Relaxed structures: AgY on amorphous ZrO2

The learned potential PET-MAD made the oxide and the electrode by melting and quenching. DFT then relaxed the atoms toward forces of 0.1 eV/Å.

A periodic stack of oxide and electrode (Ag24O84Y24Zr42), relaxed in r2SCAN:
174
Lattice="10.5 0 0 0 10.5 0 0 0 26.0336" pbc="T T T"
O 0.009 8.2 0.1
Zr 6.506 8.3 0.062
Zr 4.004 10.396 0.173
Zr 7.765 1.704 0.337
Zr 3.633 3.404 0.827
O 6.867 10.38 0.816
O 1.817 2.448 1.109
O 4.735 8.777 1.146
O 7.406 3.786 1.155
O 5.936 6.517 1.156
O 10.217 4.803 1.273
O 9.748 2.315 1.364
Zr 9.624 6.731 1.409
O 2.25 10.248 1.401
O 4.556 1.547 1.461
O 8.079 8.206 1.514
O 2.396 7.32 1.826
O 3.795 4.868 2.142
O 10.403 10.285 2.073
Zr 4.293 7.075 2.326
Zr 8.284 10.016 2.349
O 7.603 1.568 2.599
Zr 0.919 1.642 2.732
Zr 8.725 3.732 2.67
Zr 1.625 8.815 2.896
O 8.575 5.825 2.991
O 10.444 7.61 3.079
Zr 5.612 1.166 3.273
O 6.527 9.785 3.514
O 3.641 8.643 3.618
O 2.512 2.705 3.798
O 10.324 2.927 3.843
O 5.527 3.111 3.779
O 1.437 0.305 4.219
Zr 3.685 4.381 4.176
O 4.898 6.193 4.238
O 9.007 9.346 4.467
O 8.053 3.767 4.636
Zr 9.099 7 4.612
O 4.164 0.615 4.784
O 2.248 5.412 4.972
O 1.513 8.409 5.078
O 6.726 1.168 5.345
O 7.306 7.479 5.433
Zr 3.469 9.278 5.498
Zr 7.198 9.692 5.454
O 10.109 5.568 5.641
Zr 2.684 1.84 5.683
Zr 6.402 3.118 5.672
Zr 9.807 3.386 5.794
Zr 0.107 9.925 5.812
O 4.149 3.261 5.884
O 9.846 1.293 6.121
Zr 5.47 6.779 6.093
Zr 1.422 6.675 6.249
O 5.429 9.031 6.379
O 3.512 7.382 6.452
O 2.135 10.479 6.641
O 1.24 3.13 6.694
O 6.134 4.998 6.667
O 8.226 3.164 7.151
O 8.009 9.838 7.378
Y 8.918 1.254 8.21
Ag 4.579 2.063 8.21
Y 9.34 8.332 8.527
Y 5.925 9.798 8.484
Y 7.009 4.359 8.567
Y 1.587 3.607 8.758
Y 1.919 10.043 8.778
Ag 1.326 6.832 9.273
Ag 9.358 5.659 9.724
Ag 4.295 4.34 9.911
Ag 6.826 7.104 9.927
Ag 6.88 1.602 10.478
Y 3.904 7.174 10.59
Ag 9.267 3.158 10.679
Ag 0.887 1.418 10.888
Y 3.853 1.41 10.929
Ag 8.973 10.145 11.008
Y 6.206 9.508 11.8
Y 6.688 4.17 11.963
Y 0.808 5.207 12.004
Ag 8.81 7.3 12.023
Y 0.973 9.056 12.275
Ag 3.667 3.991 12.574
Ag 5.929 6.807 13.074
Y 9.431 1.757 13.288
Ag 5.447 1.679 13.437
Ag 3.031 6.482 13.629
Y 2.353 1.898 14.199
Y 8.291 9.031 14.432
Y 3.973 9.135 14.364
Y 8.64 5.412 14.516
Ag 0.376 7.367 14.655
Ag 1.172 4.543 14.9
Y 5.029 4.449 15.203
Ag 7.425 2.57 15.269
Ag 6.061 0.124 15.69
Ag 6.132 7.208 15.795
Y 0.799 10.018 15.974
Ag 3.531 0.674 16.71
Y 10.094 2.854 16.73
Y 2.385 6.635 16.725
Ag 8.524 0.181 16.907
Ag 2.857 3.421 17.038
Ag 7.371 4.7 17.132
Y 8.764 7.432 17.559
Ag 4.868 5.689 17.991
Y 6.168 1.992 18.245
Y 5.367 8.832 18.253
O 1.482 6.8 18.676
O 0.031 3.142 18.857
O 7.385 8.215 19.229
O 9.243 6.176 19.278
Zr 0.414 5.091 19.399
O 5.954 0.048 19.649
O 3.718 9.008 19.687
O 10.116 0.311 19.95
O 7.864 1.898 19.872
O 5.175 2.984 19.907
Zr 8.105 10.084 19.934
Zr 3.003 7.075 20.09
O 2.089 5.136 20.523
Zr 9.778 2.292 20.571
O 9.408 8.523 20.825
Zr 4.205 0.14 20.933
Zr 8.139 6.891 20.879
Zr 3.618 3.89 20.989
O 4.476 5.962 20.973
O 3.071 1.881 21.153
O 10.09 4.262 21.205
Zr 6.62 2.972 21.365
O 7.285 5.021 21.387
O 1.773 8.097 21.464
Zr 0.404 9.714 21.528
O 8.125 10.431 22.034
O 6.679 7.686 22.052
O 5.588 1.097 22.222
O 0.273 1.361 22.194
O 8.501 2.582 22.281
O 4.578 9.142 22.287
O 2.375 10.331 22.303
O 5.004 3.891 22.525
O 9.125 6.486 22.709
O 2.381 3.697 22.816
Zr 5.669 6.008 22.787
Zr 8.997 4.427 23.095
Zr 6.443 9.693 23.118
Zr 2.241 1.694 23.226
Zr 2.805 8.477 23.315
O 3.676 6.575 23.423
O 10.347 9.558 23.528
Zr 9.191 0.994 23.711
O 7.058 4.518 23.876
O 1.213 7.211 23.941
Zr 2.075 5.367 23.96
Zr 5.682 2.508 24.1
O 0.14 4.725 24.233
O 7.15 1.028 24.309
Zr 9.573 7.684 24.295
O 7.821 8.757 24.412
O 5.991 6.783 24.644
O 3.797 1.607 24.674
O 0.868 1.52 24.751
O 9.049 2.87 24.812
O 5.26 9.54 24.805
O 2.466 9.631 24.968
O 4.967 4.038 25.513
O 8.558 6.351 25.631
O 9.283 0.303 25.663
O 2.238 4.428 25.683
Zr 6.71 5.13 25.84
Zr 0.301 3.389 25.938
Zr 0.651 10.131 26

A periodic stack of oxide and electrode (Ag24O84Y24Zr42), relaxed in r2SCAN:
174
Lattice="10.5 0 0 0 10.5 0 0 0 25.3623" pbc="T T T"
Zr 8.257 9.437 0.138
O 4.608 10.349 0.123
Zr 8.082 2.49 0.282
Zr 2.145 5.73 0.382
Zr 6.433 6.426 0.401
O 0.816 0.99 0.698
Zr 2.293 2.424 0.839
O 4.347 6.82 0.76
O 6.176 1.766 0.86
O 8.578 0.704 1.13
O 6.606 4.458 1.149
O 2.106 7.697 1.309
O 8.226 6.668 1.406
O 6.663 9.005 1.365
O 2.988 4.344 1.862
O 0.602 5.498 1.919
O 9.487 8.982 1.867
O 9.072 2.896 2.05
Zr 5.102 3.424 1.97
O 3.743 1.511 2.068
Zr 5.567 0.207 2.229
Zr 9.13 4.925 2.203
Zr 10.094 1.051 2.508
O 4.005 9.299 2.505
O 1.283 2.359 2.75
O 6.013 6.864 2.817
Zr 0.65 8.116 2.764
Zr 3.98 7.359 2.874
Zr 7.772 8.045 2.998
O 1.042 10.06 3.23
O 5.979 2.088 3.262
Zr 1.642 4.369 3.588
O 7.006 9.949 3.601
O 2.134 6.733 3.748
Zr 2.713 0.815 3.815
O 5.026 4.415 3.819
O 7.806 4.886 3.778
O 9.649 7.316 3.865
O 10.207 4.201 4.011
O 9.576 1.484 4.437
O 3.127 2.797 4.541
O 4.58 0.531 4.725
Zr 6.178 5.804 4.812
O 4.432 7.014 4.868
O 7.349 7.67 4.983
Zr 5.257 2.603 5.125
Zr 8.664 3.405 5.156
O 1.838 4.845 5.548
Zr 7.067 10.126 5.596
O 1.709 0.943 5.674
O 7.147 1.581 5.698
O 6.652 4.016 5.943
Zr 2.615 6.705 5.896
O 9.018 9.593 6.021
Zr 9.228 7.269 6.055
Zr 10.305 0.66 6.318
O 8.876 5.308 6.258
O 0.739 7.566 6.336
Zr 3.571 10.327 6.54
Y 2.261 3.044 6.696
O 5.574 9.641 6.816
O 9.751 2.586 6.851
O 4.229 1.949 6.958
O 3.187 8.362 7.089
Y 7.343 5.015 7.883
Y 5.257 7.872 8.014
Ag 4.015 5.13 8.2
Y 1.325 8.333 8.402
Ag 0.578 5.434 8.685
Ag 8.315 7.732 8.843
Ag 1.504 0.674 8.922
Y 4.618 1.706 9.135
Y 9.74 2.627 9.108
Ag 2.14 3.396 9.747
Ag 3.704 9.489 10.249
Ag 7.124 3.392 10.405
Ag 5.84 5.778 10.427
Y 9.554 9.887 10.679
Ag 6.981 0.756 10.827
Y 2.831 6.208 10.751
Y 9.253 5.863 11.005
Y 6.308 8.433 11.318
Ag 4.323 3.644 11.498
Ag 1.575 8.829 11.834
Y 2.089 1.341 11.936
Ag 1.152 4.189 12.414
Y 8.969 2.42 12.764
Ag 6.691 4.465 13.019
Ag 9.428 7.989 12.977
Ag 5.622 1.722 13.11
Ag 4.454 6.389 13.302
Ag 7.487 10.125 13.435
Y 4.171 9.451 13.946
Ag 9.445 5.192 14.117
Y 1.63 6.858 14.129
Y 3.627 3.65 14.401
Y 0.163 10.356 14.439
Y 7.024 7.046 14.464
Ag 0.589 2.893 14.916
Ag 2.586 0.974 15.643
Ag 9.621 7.589 15.797
Ag 5.336 1.595 16.031
Y 7.632 3.573 16.011
Ag 0.88 5.269 16.426
Y 7.633 9.996 16.401
Y 4.127 6.534 16.911
Ag 4.224 9.525 17.045
Y 1.232 8.856 17.356
Y 10.211 1.592 17.719
Y 3.026 3.043 17.904
O 8.574 3.002 17.951
Y 7.936 6.549 17.962
O 8.254 0.395 18.375
Zr 6.618 1.902 18.61
O 3.352 5.142 18.647
O 5.728 6.668 18.624
O 1.088 2.844 19.027
O 1.448 7.704 19.237
O 0.482 10.308 19.228
O 4.78 2.808 19.273
Zr 1.259 5.73 19.372
O 7.857 8.34 19.36
Zr 5.326 4.86 19.52
Zr 5.575 8.689 19.515
O 9.551 5.647 19.608
O 5.666 0.181 19.731
Zr 8.415 3.679 20.012
Zr 9.037 9.992 20.058
O 2.87 0.537 20.359
Zr 1.935 9.235 20.574
O 9.415 1.703 20.665
O 7.147 5.206 20.738
O 3.909 8.28 20.654
Zr 1.161 1.872 20.843
Zr 4.575 1.549 21.027
Zr 8.372 6.959 21.015
O 6.74 2.422 21.095
O 2.044 5.629 21.148
O 2.904 2.831 21.238
O 9.908 8.384 21.191
O 4.762 5.218 21.485
O 6.499 7.81 21.474
O 7.844 10.2 21.709
O 0.856 0.146 22.006
Zr 3.571 6.755 22.134
O 1.905 8.006 22.213
O 8.574 3.77 22.34
Zr 8.135 1.555 22.506
O 0.802 3.219 22.476
O 5.017 0.307 22.63
Zr 6.402 4.259 22.562
O 9.419 6.265 22.649
O 4.729 2.906 22.79
Zr 6.24 9.118 22.983
Zr 2.776 3.574 23.181
Zr 0.184 7.847 23.193
Zr 10.071 4.509 23.644
O 4.439 8.126 23.584
O 3.113 5.529 23.806
O 6.903 2.663 23.886
O 6.317 5.53 23.993
Zr 0.782 0.498 24.067
O 2.566 1.612 24.111
O 9.483 1.785 24.071
O 9.791 9.386 24.133
O 7.158 0.171 24.165
Zr 5.138 1.525 24.386
O 7.21 7.995 24.39
O 1.826 9.281 24.446
O 0.597 6.328 24.48
O 1.401 3.882 24.953
O 4.129 3.11 25.333
O 9.033 4.339 25.305
Zr 3.499 8.735 25.313

A periodic stack of oxide and electrode (Ag24O84Y24Zr42), relaxed in r2SCAN:
174
Lattice="10.5 0 0 0 10.5 0 0 0 25.618" pbc="T T T"
O 2.745 0.043 0.124
Zr 4.069 7.009 0.212
Zr 10.153 3.608 0.272
O 1.447 2.466 0.385
Zr 6.971 5.015 0.492
Zr 8.72 9.011 0.485
O 8.519 2.154 0.611
O 2.257 7.9 0.686
O 0.611 5.221 0.825
O 10.427 10.452 1.015
Zr 6.5 1.834 1.198
O 4.698 9.004 1.16
O 5.329 5.905 1.369
O 3.483 3.56 1.484
O 9.867 7.638 1.467
O 7.367 7.907 1.733
O 7.813 10.34 1.875
O 6.166 3.673 1.965
Zr 1.252 6.671 2.003
Zr 2.737 9.63 1.972
O 8.301 5.122 2.058
O 10.343 2.847 2.262
O 5.304 0.795 2.442
Zr 9.448 1.04 2.468
Zr 1.898 2.812 2.576
O 3.435 6.885 2.699
Zr 6.119 9.298 2.744
Zr 4.226 4.858 2.855
O 2.465 0.928 2.954
O 1.242 8.87 3.042
O 1.975 4.87 3.061
Zr 8.673 6.949 3.08
O 7.782 2.049 3.257
Zr 7.43 4.004 3.726
O 4.037 9.427 3.699
O 0.226 6.658 3.886
O 3.675 2.985 4.069
O 6.066 7.707 4.089
O 5.67 4.662 4.329
O 10.125 0.529 4.417
Zr 4.335 1.01 4.396
O 8.769 8.449 4.5
O 0.927 3.037 4.632
O 8.375 5.59 4.595
O 6.393 10.319 4.62
Zr 3.967 7.559 4.658
Zr 0.333 8.76 4.788
O 3.471 5.597 4.987
Zr 1.379 4.973 5.066
Zr 8.025 1.146 5.285
O 2.16 7.98 5.535
O 7.923 3.259 5.687
O 2.878 0.603 5.828
O 5.445 2.08 5.824
Zr 0.941 1.421 5.894
Zr 6.907 8.565 5.866
Zr 4.4 3.902 5.996
O 10.496 5.387 6.537
O 4.867 8.072 6.496
O 2.392 4.046 6.641
Zr 8.461 5.125 6.636
O 0.572 9.817 6.584
O 8.021 10.036 6.663
O 7.555 6.955 6.866
O 5.97 4.704 7.079
Y 2.76 9.279 7.245
Y 6.696 2.538 7.734
Ag 9.729 2.388 8.059
Y 9.532 9.979 8.214
Y 5.756 6.604 8.262
Y 1.169 4.652 8.361
Ag 3.963 1.328 8.731
Ag 5.967 9.823 8.903
Ag 4.384 3.949 9.296
Ag 9.018 7.147 9.386
Ag 8.351 4.474 9.557
Ag 1.335 7.632 9.559
Ag 1.494 1.136 9.87
Ag 3.785 6.417 10.492
Y 3.592 9.374 10.737
Y 5.833 1.525 11.105
Y 9.618 2.361 11.15
Y 7.147 8.473 11.367
Y 2.579 3.808 11.587
Y 0.194 9.511 11.569
Y 6.099 4.908 11.659
Y 9.714 5.924 11.98
Ag 1.908 6.821 12.53
Ag 8.108 0.406 12.751
Ag 5.04 10.337 13.4
Ag 8.032 3.623 13.495
Ag 4.684 2.911 13.58
Y 4.693 7.465 13.57
Y 2.245 1.096 13.739
Ag 0.388 3.604 13.786
Ag 7.52 6.549 13.968
Ag 2.11 8.81 14.409
Y 9.602 8.745 14.551
Ag 9.766 1.283 14.857
Y 2.856 4.845 15.079
Y 6.709 1.562 15.288
Ag 10.164 5.841 15.271
Ag 5.963 4.743 15.412
Ag 6.694 9.021 15.374
Ag 8.7 3.764 16.276
Ag 4.495 6.963 16.508
Ag 3.961 2.471 16.604
Y 4.036 10.039 16.669
Y 0.967 2.63 17.128
Y 1.167 7.711 17.218
Y 7.72 6.96 17.395
Y 9.203 10.269 17.685
Y 6.282 3.74 18.265
O 0.233 9.03 18.733
O 0.925 4.001 18.845
O 4.693 9.938 18.965
O 7.351 5.471 19.081
O 2.027 6.779 19.102
O 6.668 8.007 19.08
Zr 2.922 4.79 19.217
Zr 9.5 4.541 19.261
O 9.773 6.524 19.268
Zr 3.744 8.022 19.268
O 8.011 3.05 19.45
O 4.565 6.12 19.413
O 4.509 3.437 19.529
Zr 4.131 1.457 19.553
O 8.119 10.496 19.559
Zr 0.891 0.218 20.011
Zr 6.357 9.67 20.269
O 5.952 1.186 20.52
Zr 6.36 6.513 20.542
Zr 0.514 7.621 20.465
O 2.307 9.141 20.468
O 2.363 1.579 20.585
Zr 8.181 1.657 20.82
O 4.845 8.27 21.126
O 10.271 1.536 21.16
O 2.44 4.329 21.173
O 10.246 9.36 21.216
O 9.96 4.12 21.26
O 7.258 8.253 21.698
O 2.019 7.029 21.881
Zr 1.185 2.889 21.973
O 7.555 5.469 22.025
O 5.053 5.827 22.095
O 9.871 7.096 22.292
O 7.897 0.244 22.403
Zr 2.974 8.81 22.415
O 7.521 2.774 22.543
Zr 8.936 8.978 22.729
Zr 9.512 5.26 22.882
Zr 2.985 5.493 22.919
Zr 6.15 4.276 23.115
O 4.747 9.679 23.24
O 4.233 3.684 23.263
O 1.001 4.592 23.339
Zr 5.862 7.695 23.332
O 1.588 9.76 23.4
O 2.121 1.987 23.57
O 3.735 7.345 23.731
Zr 8.117 1.536 24.093
O 10.043 2.265 24.108
O 7.846 8.164 24.376
O 9.484 10.186 24.354
O 6.075 5.938 24.485
Zr 0.937 0.615 24.753
O 8.81 4.862 24.776
O 6.647 3.337 24.958
O 3.186 5.211 24.994
Zr 3.252 3.108 25.065
Zr 4.75 10.295 25.11
O 6.763 0.36 25.178
O 4.712 1.803 25.529
